Relaxed point defects in Al2PBrI2 (I-42d)

Each is one defect in a periodic cell, named by the atoms that it adds and removes. Nearby atoms may have rearranged, and its site needn't be the most stable one. Unless it was free, the lattice is the bulk crystal's, which may come from another functional.

Te in place of one I atom (Al16Br8I15P8Te, charge +1), loosely relaxed in r2SCAN:
48
Lattice="-11.5857 0 0 0 -11.5857 0 -5.7929 -5.7929 11.3081" pbc="T T T"
Al -9.048 -11.584 0.116
Al -2.725 -11.632 0.107
I -10.134 -7.169 1.339
I -1.642 -4.341 1.283
P -1.375 -10.14 1.411
Br -7.578 -4.227 1.386
P -10.307 -1.546 1.377
Br -4.12 -7.477 1.524
I -4.313 -1.287 1.563
I -7.931 -10.208 2.032
Al -11.626 -11.637 2.661
Al -2.758 -8.73 2.841
Al -8.85 -2.942 2.76
Al -11.661 -5.705 2.874
Br -7.524 -13.312 4.162
I -13.152 -13.15 4.21
P -12.997 -7.154 4.157
I -7.334 -7.162 4.189
I -4.288 -4.351 4.18
P -10.24 -4.34 4.175
Te -10.026 -10.34 4.41
Br -3.887 -9.996 4.36
Al -11.345 -8.18 5.45
Al -8.816 -5.702 5.545
Al -14.339 -5.727 5.556
Al -11.576 -3.107 5.702
I -12.193 -10.281 6.61
I -7.155 -4.208 7.011
Br -7.471 -9.86 7.141
I -4.28 -7.332 7.054
P -10.079 -7.018 7.068
P -13.058 -4.406 7.067
I -10.088 -13.339 7.161
Br -3.995 -13.174 7.268
Al -11.572 -5.702 8.346
Al -8.722 -8.504 8.465
Al -14.433 -14.645 8.559
Al -5.804 -5.806 8.602
I -15.968 -10.069 9.743
I -7.244 -13.085 9.806
P -15.983 -15.991 9.888
Br -10.107 -9.67 9.851
P -7.261 -7.165 9.87
I -10.096 -15.841 9.966
Br -13.09 -13.66 10.122
I -12.998 -7.176 10.057
Al -5.811 -8.591 11.134
Al -5.884 -14.622 11.196

Te in place of one I atom (Al16Br8I15P8Te, atomic moments summing to 0.6 μB), relaxed in r2SCAN:
48
Lattice="-11.5857 0 0 0 -11.5857 0 -5.7929 -5.7929 11.3081" pbc="T T T"
Al -8.912 -11.583 0.08
Al -2.713 -11.605 0.107
I -1.561 -4.351 1.345
P -1.351 -10.137 1.421
I -10.079 -7.263 1.394
Br -7.577 -4.253 1.417
P -10.237 -1.483 1.393
Br -4.028 -7.406 1.454
I -4.286 -1.357 1.491
I -7.48 -10.219 1.618
Al -11.52 -11.553 2.715
Al -2.737 -8.691 2.822
Al -8.835 -2.93 2.776
Al -11.613 -5.781 2.945
Br -7.494 -13.288 4.153
I -13.129 -13.043 4.24
Br -4.027 -9.977 4.191
P -12.947 -7.241 4.224
I -7.367 -7.233 4.188
I -4.261 -4.399 4.166
P -10.223 -4.343 4.211
Te -9.937 -10.283 4.415
Al -14.295 -5.768 5.548
Al -8.877 -5.808 5.563
Al -11.528 -8.531 5.669
Al -11.576 -3.055 5.698
I -4.322 -7.316 7.042
I -7.241 -4.249 7.008
Br -4.143 -13.304 7.146
I -10.187 -13.071 7.067
I -12.949 -10.014 7.112
P -10.134 -7.139 7.073
P -13.026 -4.41 7.056
Br -7.379 -9.826 7.18
Al -11.577 -5.773 8.333
Al -14.462 -14.633 8.486
Al -8.702 -8.514 8.489
Al -5.8 -5.787 8.604
I -7.202 -13.117 9.801
I -15.978 -10.06 9.801
P -15.938 -16.004 9.878
I -10.148 -15.829 9.941
Br -13.139 -13.428 9.897
Br -10.007 -9.786 9.855
I -13.025 -7.293 9.942
P -7.245 -7.148 9.889
Al -5.841 -14.654 11.2
Al -5.776 -8.536 11.192

Te in place of one I atom (Al16Br8I15P8Te, charge -1), relaxed in r2SCAN:
48
Lattice="-11.5857 0 0 0 -11.5857 0 -5.7929 -5.7929 11.3081" pbc="T T T"
Al -2.728 -11.612 0.107
Al -8.79 -11.461 0.193
P -1.338 -10.148 1.414
I -10.042 -7.284 1.431
I -1.552 -4.328 1.376
Br -7.556 -4.209 1.442
P -10.205 -1.461 1.394
Br -3.979 -7.396 1.453
I -4.277 -1.382 1.495
Te -7.37 -10.076 1.555
Al -11.519 -11.58 2.674
Al -2.718 -8.703 2.824
Al -8.844 -2.904 2.798
Al -11.599 -5.808 2.939
Br -7.552 -13.259 4.21
Br -4.013 -9.991 4.18
P -12.953 -7.255 4.247
I -7.325 -7.167 4.173
P -10.23 -4.353 4.213
I -4.257 -4.403 4.157
I -13.086 -13.016 4.27
I -10.038 -10.124 4.314
Al -14.305 -5.772 5.555
Al -8.887 -5.826 5.55
Al -11.555 -3.078 5.73
Al -11.628 -8.548 5.765
I -4.351 -7.322 7.022
I -7.279 -4.276 7.036
Br -4.23 -13.402 7.068
I -10.173 -13.138 7.132
Br -7.387 -9.79 7.111
P -10.155 -7.161 7.072
P -13.034 -4.423 7.059
I -13.023 -10.069 7.152
Al -11.601 -5.795 8.359
Al -14.515 -14.652 8.468
Al -8.695 -8.521 8.48
Al -5.801 -5.786 8.621
Br -13.232 -13.27 9.738
I -7.148 -13.124 9.836
I -15.996 -10.062 9.831
Br -9.979 -9.839 9.823
P -15.921 -16.044 9.881
I -13.029 -7.325 9.884
P -7.252 -7.159 9.897
I -10.152 -15.843 9.954
Al -5.767 -14.68 11.211
Al -5.768 -8.514 11.226

Te in place of one I atom (Al16Br8I15P8Te, charge +3), relaxed in r2SCAN:
48
Lattice="-11.5857 0 0 0 -11.5857 0 -5.7929 -5.7929 11.3081" pbc="T T T"
Al -8.871 -0.199 -0.001
I -10.068 -7.192 1.325
I -4.677 -1.39 1.27
P -1.434 -10.114 1.429
I -1.579 -4.352 1.375
P -10.305 -1.46 1.402
Br -7.433 -4.051 1.522
Br -4.175 -7.45 1.553
Te -6.721 -11.174 1.997
Al -11.661 -11.568 2.691
Al -9.011 -2.978 2.699
Al -2.791 -8.658 2.882
Al -11.594 -5.801 2.95
Br -7.574 -12.745 3.906
I -10.066 -10.044 4.108
I -7.29 -7.217 4.119
P -10.198 -4.359 4.242
I -4.303 -4.297 4.181
I -13.159 -13.008 4.271
Br -3.941 -10.064 4.271
P -12.986 -7.197 4.256
Al -8.783 -5.846 5.549
Al -14.348 -5.685 5.554
Al -11.615 -8.465 5.742
Al -11.555 -3.038 5.694
I -9.908 -13.097 6.815
I -4.344 -7.307 7.005
P -10.114 -7.132 7.052
P -13.029 -4.348 7.056
I -7.233 -4.264 7.077
I -12.771 -10.132 7.166
Br -7.495 -9.871 7.173
Br -4.124 -13.249 7.294
Al -11.591 -5.756 8.254
Al -8.729 -8.513 8.495
Al -14.415 -14.595 8.565
Al -5.732 -5.791 8.64
I -13.098 -7.394 9.74
I -7.259 -13.162 9.834
I -15.992 -10.038 9.793
P -7.267 -7.143 9.898
P -15.862 -16.005 9.978
I -10.294 -15.784 10.009
Br -13.076 -13.508 10.065
Br -9.991 -9.645 10.054
Al -5.842 -14.634 11.227
Al -5.827 -8.581 11.184
Al -8.493 -17.244 11.269

Te in place of one I atom (Al16Br8I15P8Te, charge +2, atomic moments summing to 0.6 μB), loosely relaxed in r2SCAN:
48
Lattice="-11.5857 0 0 0 -11.5857 0 -5.7929 -5.7929 11.3081" pbc="T T T"
Al -2.741 -11.543 0.067
Te -6.656 -10.243 0.997
P -1.415 -10.134 1.449
Br -4.005 -7.356 1.39
I -10.146 -7.221 1.382
I -1.568 -4.298 1.374
P -10.175 -1.433 1.425
Br -7.539 -4.188 1.46
I -4.764 -0.992 1.478
Al -11.573 -11.573 2.684
Al -2.784 -8.629 2.836
Al -8.818 -2.902 2.827
Al -11.635 -5.736 2.986
Br -7.546 -13.066 4.095
I -7.299 -7.23 4.108
I -13.148 -13.021 4.216
I -9.991 -10.126 4.185
Br -4.123 -9.895 4.178
P -12.993 -7.199 4.247
P -10.207 -4.328 4.246
I -4.294 -4.277 4.242
Al -8.831 -5.859 5.505
Al -14.379 -5.747 5.576
Al -11.598 -8.52 5.672
Al -11.571 -3.047 5.736
I -12.978 -10.049 7.048
I -4.403 -7.338 7.026
P -10.096 -7.219 7.007
I -7.248 -4.286 7.017
P -13.033 -4.436 7.073
I -10.262 -13.076 7.158
Br -7.456 -9.897 7.186
Br -15.361 -13.075 7.51
Al -11.586 -5.889 8.218
Al -8.739 -8.589 8.517
Al -14.423 -14.794 8.615
Al -5.845 -5.839 8.635
I -13.075 -7.453 9.747
I -10.064 -15.852 9.754
I -7.18 -13.158 9.75
I -16 -10.03 9.817
P -15.962 -16.07 9.938
P -7.302 -7.194 9.946
Br -10.063 -9.715 9.989
Br -13.118 -13.914 10.463
Al -5.876 -14.658 11.224
Al -17.339 -8.514 11.238
Al -14.6 -5.904 11.285
